Relaxed structures: P-4m2 AlGaAs2(100) [zincblende (110)] on I-43m Li3NbO4(110)

2 cells of AlGaAs2(100) on 1 of Li3NbO4(110), with [01-1] along [1-1-1]; the film is strained by +4.6% and +4.2% in the plane and −2.1% along its normal. The learned potential PET-MAD placed the film on the substrate, for up to three pairs of terminations. DFT then relaxed up to 6 Å on each side of the interface, with the rest of the substrate held and the rest of the film rigid, and the same atoms of each slab alone.

The interface (12 Al, 24 As, 12 Ga, 36 Li, 12 Nb and 48 O atoms), relaxed in r2SCAN+rVV10:
144
Lattice="7.2394 0 0 -2.4131 6.8254 0 0 0 56" pbc="T T F"
O 5.405 5.027 7.382
O 2.942 6.767 7.384
Li 4.503 3.428 7.594
Li 1.738 5.383 7.6
Nb 4.22 5.96 8.4
O 3.055 4.314 8.618
O 0.556 0.782 8.913
Li 4.36 0.784 8.861
O 5.417 2.509 8.89
Li -0.711 4.368 8.859
O 0.564 5.94 8.892
Li 1.964 2.77 9.053
O 5.59 0.005 10.226
O 2.963 1.64 10.196
Nb 6.552 1.913 10.237
O 0.563 3.337 10.194
Li 4.121 3.368 10.241
Li 1.801 5.006 10.243
O -1.857 5.27 10.225
Nb -0.377 6.813 10.236
O 0.553 0.779 11.593
O 5.502 2.503 11.678
Li 1.899 2.685 11.685
O 3.07 4.341 11.666
O 0.528 6.02 11.679
Li 4.177 0.93 11.866
Li -0.517 4.251 11.868
Nb 4.149 5.869 11.885
Li 4.315 3.306 13.093
Li 1.679 5.17 13.093
O 5.393 5.163 13.106
O 3.07 6.805 13.106
O 2.979 1.75 13.257
Li 6.505 1.757 13.269
O 0.657 3.392 13.257
Li -0.512 6.719 13.269
Li 4.315 0.83 14.522
Nb 1.733 2.45 14.47
Li -0.655 4.345 14.522
O 0.657 0.929 14.679
O 5.36 2.591 14.714
O 0.657 5.917 14.714
Li 4.315 6.102 14.707
O 2.963 4.191 14.789
Li 6.584 1.549 16.137
O 2.963 1.856 16.137
O 0.762 3.413 16.137
Nb 4.455 3.413 16.137
O 5.36 5.055 16.137
Nb 1.733 5.338 16.137
Li -0.734 6.724 16.137
O 2.979 6.738 16.137
O 2.963 4.191 17.484
O 0.657 0.929 17.594
O 5.36 2.591 17.559
O 0.657 5.917 17.559
Li 4.315 6.102 17.566
Li 4.315 0.83 17.751
Nb 1.733 2.45 17.803
Li -0.655 4.345 17.751
O 2.979 1.75 19.017
Li 6.505 1.757 19.004
O 0.657 3.392 19.017
Li -0.512 6.719 19.004
Li 4.315 3.306 19.18
Li 1.679 5.17 19.18
O 5.393 5.163 19.167
O 3.07 6.805 19.167
Li 4.168 0.936 20.407
Li -0.516 4.242 20.426
Nb 4.157 5.874 20.386
O 5.511 2.491 20.603
Li 1.899 2.696 20.608
O 3.078 4.345 20.61
O 0.523 6.03 20.585
O 0.545 0.772 20.678
Li 4.135 3.343 22.034
Li 1.828 5.024 22.045
O -1.835 5.257 22.042
Nb -0.367 6.814 22.046
O 2.955 1.649 22.077
Nb 6.551 1.892 22.057
O 0.567 3.321 22.109
O 3.183 6.806 22.088
Li 1.962 2.741 23.291
O 0.56 0.76 23.36
O 5.396 2.465 23.379
Li -0.61 4.344 23.394
O 0.637 5.966 23.353
Li 4.314 0.804 23.463
O 3.077 4.345 23.621
Nb 4.261 5.896 23.845
Li 4.551 3.382 24.781
O -1.744 5.012 24.751
Li 1.693 5.327 24.755
O 3.093 6.641 25.178
As 0.439 5.959 26.907
Al 5.17 0.076 26.953
As 5.264 2.529 26.99
Al 0.136 3.622 27.484
As 4.11 5.923 28.811
As 1.737 2.465 28.892
Ga 4.086 3.415 28.926
Ga -0.765 6.753 28.902
Al 2.888 6.789 30.818
As 5.316 2.505 30.874
Al 0.456 3.379 30.869
As 0.499 5.917 30.862
As 1.698 2.51 32.817
Ga 4.085 3.375 32.818
As 4.111 5.923 32.817
Ga -0.741 6.788 32.818
As 5.323 2.483 34.773
Al 0.454 3.368 34.773
As 0.497 5.896 34.773
Al 2.867 6.781 34.773
As 1.698 2.51 36.728
Ga 4.085 3.375 36.729
As 4.111 5.923 36.728
Ga -0.741 6.788 36.729
As 5.323 2.483 38.684
Al 0.454 3.368 38.683
As 0.497 5.896 38.684
Al 2.867 6.781 38.683
As 1.698 2.51 40.639
Ga 4.085 3.375 40.64
As 4.111 5.923 40.639
Ga -0.741 6.788 40.64
As 5.323 2.483 42.595
Al 0.454 3.368 42.594
As 0.497 5.896 42.595
Al 2.867 6.781 42.594
Ga 4.071 3.371 44.538
Ga -0.755 6.784 44.538
As 1.674 2.508 44.562
As 4.087 5.921 44.562
As 5.335 2.475 46.509
As 0.509 5.888 46.509
Al 0.462 3.362 46.585
Al 2.875 6.774 46.585
Ga 1.32 0.189 47.972
Ga 3.733 3.602 47.972
As 1.585 2.563 48.636
As 3.999 5.976 48.636

The strained slab of P-4m2 AlGaAs2(100) [zincblende (110)] alone (12 Al, 24 As and 12 Ga atoms), relaxed in r2SCAN+rVV10:
48
Lattice="7.2394 0 0 -2.4131 6.8254 0 0 0 35.84" pbc="T T F"
As 5.227 2.566 6.997
As 0.401 5.979 6.998
Al 4.967 0.189 7.624
Al 0.141 3.602 7.622
As 1.728 2.487 9.102
Ga 4.105 3.367 9.051
As 4.141 5.901 9.103
Ga -0.722 6.779 9.051
As 5.325 2.505 11.06
Al 0.467 3.378 11.073
As 0.498 5.918 11.061
Al 2.882 6.792 11.074
As 1.711 2.505 13.024
Ga 4.099 3.37 13.025
As 4.124 5.918 13.024
Ga -0.728 6.783 13.025
As 5.336 2.478 14.98
Al 0.467 3.363 14.979
As 0.51 5.891 14.98
Al 2.88 6.776 14.979
As 1.711 2.505 16.934
Ga 4.099 3.37 16.936
As 4.124 5.918 16.934
Ga -0.728 6.783 16.936
As 5.336 2.478 18.891
Al 0.467 3.363 18.89
As 0.51 5.891 18.891
Al 2.88 6.776 18.89
As 1.711 2.505 20.845
Ga 4.099 3.37 20.847
As 4.124 5.918 20.845
Ga -0.728 6.783 20.847
As 5.336 2.478 22.802
Al 0.467 3.363 22.801
As 0.51 5.891 22.802
Al 2.88 6.776 22.801
Ga 4.085 3.366 24.744
Ga -0.742 6.779 24.744
As 1.687 2.503 24.769
As 4.1 5.916 24.769
As 5.348 2.47 26.716
As 0.522 5.882 26.716
Al 0.475 3.357 26.792
Al 2.888 6.769 26.792
Ga 1.333 0.184 28.179
Ga 3.746 3.597 28.179
As 1.599 2.558 28.843
As 4.012 5.971 28.843

The interface (12 Al, 24 As, 12 Ga, 36 Li, 12 Nb and 48 O atoms), relaxed in r2SCAN+rVV10:
144
Lattice="7.2394 0 0 -2.4131 6.8254 0 0 0 56" pbc="T T F"
O 3.216 6.815 7.41
O 5.431 4.888 7.457
Li 6.671 1.458 7.557
Li 4.472 3.32 7.671
Nb 4.211 5.742 8.504
Li 4.392 0.556 8.804
O 5.565 2.392 8.807
O 3.159 4.171 8.794
Li -0.544 4.406 8.83
O 0.609 0.812 8.909
O 0.627 5.96 8.964
Li 1.978 2.725 9.132
Li 1.823 4.974 10.233
O 2.998 1.633 10.279
Nb -0.649 1.885 10.318
O 0.575 3.329 10.255
Li 4.117 3.282 10.34
O -1.812 5.27 10.276
Nb -0.34 6.806 10.254
O 3.213 6.784 10.261
O 0.531 0.796 11.636
O 5.476 2.506 11.686
Li 1.913 2.681 11.742
O 3.077 4.331 11.734
O 0.527 6.028 11.74
Li 4.148 0.908 11.91
Li -0.5 4.287 11.895
Nb 4.143 5.862 11.933
Li 4.315 3.306 13.14
Li 1.679 5.17 13.14
O 5.393 5.163 13.153
O 3.07 6.805 13.153
O 2.979 1.75 13.303
Li 6.505 1.757 13.316
O 0.657 3.392 13.303
Li -0.512 6.719 13.316
Nb 1.733 2.45 14.517
Li 4.315 0.83 14.569
Li -0.655 4.345 14.569
O 0.657 0.929 14.726
O 5.36 2.591 14.761
O 2.963 4.191 14.836
O 0.657 5.917 14.761
Li 4.315 6.102 14.754
Li 6.584 1.549 16.183
O 2.963 1.856 16.183
O 0.762 3.413 16.183
Nb 4.455 3.413 16.183
O 5.36 5.055 16.183
Nb 1.733 5.338 16.183
Li -0.734 6.724 16.183
O 2.979 6.738 16.183
O 2.963 4.191 17.531
O 0.657 0.929 17.641
O 5.36 2.591 17.606
O 0.657 5.917 17.606
Li 4.315 6.102 17.613
Li 4.315 0.83 17.798
Li -0.655 4.345 17.798
Nb 1.733 2.45 17.85
O 2.979 1.75 19.064
Li 6.505 1.757 19.051
O 0.657 3.392 19.064
Li -0.512 6.719 19.051
Li 4.315 3.306 19.227
Li 1.679 5.17 19.227
O 5.393 5.163 19.214
O 3.07 6.805 19.214
Nb 4.146 5.864 20.431
Li 4.145 0.922 20.453
Li -0.513 4.275 20.5
Li 1.906 2.694 20.648
O 3.081 4.332 20.642
O 0.525 6.039 20.625
O 0.52 0.791 20.735
O 5.486 2.495 20.69
O 2.961 1.658 22.078
Nb -0.658 1.869 22.08
Li 4.132 3.251 22.055
Li 1.847 5.009 22.127
O -1.798 5.262 22.075
O 3.216 6.748 22.137
Nb -0.334 6.82 22.113
O 0.569 3.313 22.176
Li 1.994 2.714 23.328
O 0.678 5.988 23.378
O 0.587 0.779 23.463
O 5.486 2.297 23.54
O 3.188 4.198 23.585
Li -0.359 4.412 23.593
Li 4.38 0.582 23.675
Nb 4.279 5.713 23.819
Li 4.55 3.297 24.836
O -1.708 4.903 24.778
Li 6.669 1.514 24.921
O 3.317 6.704 25.185
As 0.481 6.026 26.762
Al 2.818 6.815 26.927
As 5.435 2.483 27.036
Al 0.266 3.713 27.449
As 1.845 2.499 28.845
As 4.217 5.925 28.787
Ga -0.636 6.764 28.817
Ga 4.188 3.437 28.927
As 5.429 2.508 30.848
Al 0.563 3.401 30.831
As 0.591 5.939 30.818
Al 2.985 6.793 30.785
As 1.8 2.524 32.782
Ga 4.187 3.389 32.783
As 4.213 5.937 32.782
Ga -0.639 6.801 32.783
As 5.425 2.497 34.738
Al 0.556 3.382 34.737
As 0.599 5.909 34.738
Al 2.969 6.795 34.737
As 1.8 2.524 36.692
Ga 4.187 3.389 36.694
As 4.213 5.937 36.692
Ga -0.639 6.801 36.694
As 5.425 2.497 38.649
Al 0.556 3.382 38.648
As 0.599 5.909 38.649
Al 2.969 6.795 38.648
As 1.8 2.524 40.603
Ga 4.187 3.389 40.605
As 4.213 5.937 40.603
Ga -0.639 6.801 40.605
As 5.425 2.497 42.559
Al 0.556 3.382 42.559
As 0.599 5.909 42.559
Al 2.969 6.795 42.559
As 1.776 2.522 44.527
Ga 4.173 3.385 44.502
As 4.189 5.934 44.527
Ga -0.653 6.797 44.502
As 5.437 2.488 46.474
Al 0.564 3.375 46.55
As 0.611 5.901 46.474
Al 2.977 6.788 46.55
Ga 1.422 0.203 47.937
Ga 3.835 3.615 47.937
As 1.687 2.576 48.601
As 4.101 5.989 48.601

The interface (12 Al, 24 As, 12 Ga, 36 Li, 12 Nb and 48 O atoms), relaxed in r2SCAN+rVV10:
144
Lattice="7.2394 0 0 -2.4131 6.8254 0 0 0 56" pbc="T T F"
O 5.405 5.027 7.432
O 2.942 6.767 7.435
Li 4.503 3.428 7.644
Li 1.738 5.383 7.651
Nb 4.22 5.96 8.451
O 3.055 4.314 8.669
Li 4.36 0.784 8.911
O 5.417 2.509 8.94
Li -0.711 4.368 8.909
O 0.564 5.94 8.942
O 0.556 0.782 8.963
Li 1.964 2.77 9.103
O 2.963 1.64 10.246
O 0.563 3.337 10.245
O 5.59 0.005 10.276
Nb 6.552 1.913 10.287
Li 4.121 3.368 10.291
Li 1.801 5.006 10.293
O -1.857 5.27 10.276
Nb -0.377 6.813 10.286
O 0.553 0.779 11.643
O 5.502 2.503 11.729
Li 1.899 2.685 11.735
O 3.07 4.341 11.716
O 0.528 6.02 11.73
Li 4.177 0.93 11.917
Li -0.517 4.251 11.918
Nb 4.149 5.869 11.935
Li 4.315 3.306 13.143
Li 1.679 5.17 13.143
O 5.393 5.163 13.156
O 3.07 6.805 13.156
O 2.979 1.75 13.307
Li 6.505 1.757 13.319
O 0.657 3.392 13.307
Li -0.512 6.719 13.319
Nb 1.733 2.45 14.52
Li 4.315 0.83 14.573
Li -0.655 4.345 14.573
O 0.657 0.929 14.729
O 5.36 2.591 14.764
O 2.963 4.191 14.839
O 0.657 5.917 14.764
Li 4.315 6.102 14.758
Li 6.584 1.549 16.187
O 2.963 1.856 16.187
O 0.762 3.413 16.187
Nb 4.455 3.413 16.187
O 5.36 5.055 16.187
Nb 1.733 5.338 16.187
Li -0.734 6.724 16.187
O 2.979 6.738 16.187
O 2.963 4.191 17.535
O 0.657 0.929 17.645
O 5.36 2.591 17.609
O 0.657 5.917 17.609
Li 4.315 6.102 17.616
Li 4.315 0.83 17.801
Li -0.655 4.345 17.801
Nb 1.733 2.45 17.854
O 2.979 1.75 19.067
Li 6.505 1.757 19.054
O 0.657 3.392 19.067
Li -0.512 6.719 19.054
Li 4.315 3.306 19.23
Li 1.679 5.17 19.23
O 5.393 5.163 19.218
O 3.07 6.805 19.218
Nb 4.154 5.873 20.431
Li 4.168 0.924 20.474
Li -0.516 4.244 20.47
O 3.071 4.347 20.642
O 0.544 0.774 20.732
O 5.504 2.498 20.655
Li 1.902 2.678 20.66
O 0.517 6.021 20.662
O 5.567 0.006 22.099
Nb 6.548 1.923 22.113
Li 4.118 3.368 22.083
Li 1.778 4.994 22.085
O 5.375 5.257 22.113
Nb -0.395 6.798 22.116
O 2.941 1.633 22.165
O 0.562 3.334 22.151
O 0.525 0.762 23.385
O 5.404 2.534 23.449
Li 1.923 2.745 23.372
Li 4.302 0.823 23.454
O 0.532 5.92 23.466
Li -0.708 4.338 23.552
O 3.092 4.352 23.568
Nb 4.133 5.954 23.85
Li 4.412 3.381 24.817
O 2.899 6.788 24.85
Li 1.661 5.364 24.881
O 5.333 5.041 25.072
As 0.354 1.045 26.78
As 2.755 4.208 26.936
Ga 5.029 5.388 27.005
Ga 2.478 1.872 27.538
Al 6.466 1.783 28.823
As -0.811 4.306 28.792
As 4.13 0.794 28.907
Al 1.569 5.099 28.881
As 0.411 0.879 30.823
As 2.833 4.269 30.844
Ga 5.22 5.157 30.802
Ga 2.8 1.733 30.854
As 4.046 0.856 32.787
Al 6.417 1.741 32.787
As -0.78 4.269 32.787
Al 1.59 5.154 32.787
As 0.421 0.883 34.742
Ga 2.809 1.748 34.743
As 2.834 4.296 34.742
Ga 5.222 5.161 34.743
As 4.046 0.856 36.698
Al 6.417 1.741 36.698
As -0.78 4.269 36.698
Al 1.59 5.154 36.698
As 0.421 0.883 38.653
Ga 2.809 1.748 38.654
As 2.834 4.296 38.653
Ga 5.222 5.161 38.654
As 4.046 0.856 40.609
Al 6.417 1.741 40.609
As -0.78 4.269 40.609
Al 1.59 5.154 40.609
As 0.421 0.883 42.564
Ga 2.809 1.748 42.565
As 2.834 4.296 42.564
Ga 5.222 5.161 42.565
As 4.035 0.884 44.527
Al 6.418 1.758 44.515
As -0.791 4.296 44.527
Al 1.591 5.17 44.515
As 0.437 0.866 46.486
Ga 2.816 1.743 46.538
As 2.85 4.278 46.486
Ga 5.229 5.156 46.538
Al 6.092 1.979 47.966
Al 1.266 5.392 47.966
As 3.938 0.943 48.591
As -0.888 4.355 48.591

The strained slab of P-4m2 AlGaAs2(100) [zincblende (110)] alone (12 Al, 24 As and 12 Ga atoms), relaxed in r2SCAN+rVV10:
48
Lattice="7.2394 0 0 -2.4131 6.8254 0 0 0 35.84" pbc="T T F"
As 0.317 0.914 6.998
As 2.73 4.326 6.998
Ga 2.464 1.953 7.663
Ga 4.878 5.366 7.663
Al 6.431 1.713 9.047
Al 1.605 5.126 9.047
As 4.067 0.825 9.126
As -0.759 4.237 9.125
As 0.405 0.858 11.068
Ga 2.802 1.722 11.096
As 2.818 4.272 11.068
Ga 5.215 5.134 11.096
As 4.054 0.834 13.038
Al 6.425 1.719 13.037
As -0.772 4.247 13.038
Al 1.598 5.132 13.037
As 0.429 0.861 14.993
Ga 2.817 1.726 14.994
As 2.842 4.274 14.993
Ga 5.23 5.139 14.994
As 4.054 0.834 16.949
Al 6.425 1.719 16.948
As -0.772 4.247 16.949
Al 1.598 5.132 16.948
As 0.429 0.861 18.904
Ga 2.817 1.726 18.905
As 2.842 4.274 18.904
Ga 5.23 5.139 18.905
As 4.054 0.834 20.86
Al 6.425 1.719 20.859
As -0.772 4.247 20.86
Al 1.598 5.132 20.859
As 0.429 0.861 22.814
Ga 2.817 1.726 22.816
As 2.842 4.274 22.814
Ga 5.23 5.139 22.816
As 4.043 0.862 24.778
Al 6.426 1.736 24.766
As -0.783 4.274 24.778
Al 1.599 5.148 24.766
As 0.445 0.843 26.737
As 2.858 4.256 26.737
Ga 2.824 1.721 26.789
Ga 5.237 5.134 26.789
Al 6.1 1.957 28.217
Al 1.274 5.369 28.217
As 3.946 0.921 28.842
As -0.88 4.333 28.842
